Relaxed structures: Fm-3m PaAs(100) on P-4m2 InGaAs2(001) [zincblende (100)]

2 cells of PaAs(100) on 2 of InGaAs2(001), with [010] along [110]; the film is strained by +1.2% and +1.2% in the plane and −0.2% along its normal. The learned potential PET-MAD placed the film on the substrate, for up to three pairs of terminations. DFT then relaxed up to 6 Å on each side of the interface, with the rest of the substrate held and the rest of the film rigid, and the same atoms of each slab alone.

The interface (24 As, 8 Ga, 8 In and 8 Pa atoms), relaxed in r2SCAN+rVV10:
48
Lattice="4.1287 4.1287 0 -4.1287 4.1287 0 0 0 46.08" pbc="T T F"
As -2.066 3.893 6.709
As 2.061 4.356 6.707
Ga -2.064 6.188 6.676
In -0.003 4.122 8.399
In -0.003 8.253 8.396
As -0.003 2.058 10.017
As 0.005 6.189 10.017
Ga -2.064 2.064 11.37
Ga 2.064 2.064 11.37
As -2.064 4.129 12.733
As 2.064 4.129 12.733
In 0 0 14.334
In 0 4.129 14.334
As 0 2.064 15.936
As 0 6.193 15.936
Ga -2.064 2.064 17.299
Ga 2.064 2.064 17.299
As -2.064 4.129 18.662
As 2.064 4.129 18.662
In 0 0 20.264
In 0 4.129 20.264
As 0 2.064 21.865
As 0 6.193 21.865
Ga -2.064 2.064 23.228
Ga 2.064 2.064 23.228
As -2.064 4.124 24.587
As 2.065 4.133 24.587
In -4.128 4.128 26.192
In 0 4.128 26.192
As 0.212 2.063 27.809
As -0.215 6.192 27.808
Ga 2.063 6.192 28.613
As 2.063 4.089 30.582
As -2.066 4.171 30.582
Pa 0.006 2.065 30.741
Pa -0.009 6.194 30.741
Pa -2.067 4.123 33.521
Pa 2.062 4.141 33.521
As 0.007 2.068 33.604
As -0.011 6.197 33.604
As -2.07 4.131 36.378
As 2.058 4.131 36.378
Pa -0.001 2.065 36.475
Pa -0.001 6.194 36.475
Pa -2.065 4.102 39.108
Pa 2.064 4.102 39.108
As -0.006 2.029 39.456
As -0.006 6.158 39.456

The strained slab of Fm-3m PaAs(100) alone (8 As and 8 Pa atoms), relaxed in r2SCAN+rVV10:
16
Lattice="4.1287 4.1287 0 -4.1287 4.1287 0 0 0 22.4" pbc="T T F"
As -2.062 4.147 6.693
As 2.066 4.147 6.693
Pa 0.002 2.082 7.047
Pa 0.002 6.21 7.047
Pa -2.064 4.156 9.705
Pa 2.065 4.156 9.705
As 0 2.092 9.831
As 0 6.221 9.831
As -2.067 4.159 12.58
As 2.062 4.159 12.58
Pa 0.002 2.093 12.677
Pa 0.002 6.222 12.677
Pa -2.062 4.13 15.31
Pa 2.067 4.13 15.31
As -0.003 2.058 15.658
As -0.003 6.186 15.658

The interface (24 As, 8 Ga, 8 In and 8 Pa atoms), relaxed in r2SCAN+rVV10:
48
Lattice="4.1287 4.1287 0 -4.1287 4.1287 0 0 0 46.08" pbc="T T F"
In 0 0.005 6.725
As 0.001 2.473 6.974
As 0.002 5.793 6.976
Ga -2.065 2.064 8.425
Ga 2.063 2.063 8.426
As -2.076 4.127 9.823
As 2.077 4.128 9.822
In 0 0 11.42
In 0 4.129 11.42
As 0 2.064 13.022
As 0 6.193 13.022
Ga -2.064 2.064 14.384
Ga 2.064 2.064 14.384
As -2.064 4.129 15.747
As 2.064 4.129 15.747
In 0 0 17.349
In 0 4.129 17.349
As 0 2.064 18.951
As 0 6.193 18.951
Ga -2.064 2.064 20.313
Ga 2.064 2.064 20.313
As -2.064 4.129 21.676
As 2.064 4.129 21.676
In 0 0 23.278
In 0 4.129 23.278
As -0.001 2.085 24.875
As -0.001 6.174 24.876
Ga -2.065 2.065 26.257
Ga 2.063 2.065 26.257
As -2.453 4.129 27.649
As 2.45 4.129 27.649
In -0.001 4.131 28.36
As -0.002 2.068 30.51
As -0.002 6.206 30.509
Pa -2.122 4.137 30.676
Pa 2.118 4.137 30.677
Pa -0.002 6.202 33.45
Pa -0.002 2.082 33.45
As -2.07 4.142 33.534
As 2.066 4.142 33.534
As -0.006 2.077 36.307
As -0.006 6.206 36.307
Pa -2.066 4.14 36.404
Pa 2.063 4.14 36.404
Pa -0.001 2.048 39.037
Pa -0.001 6.177 39.037
As -2.071 4.104 39.385
As 2.058 4.104 39.385
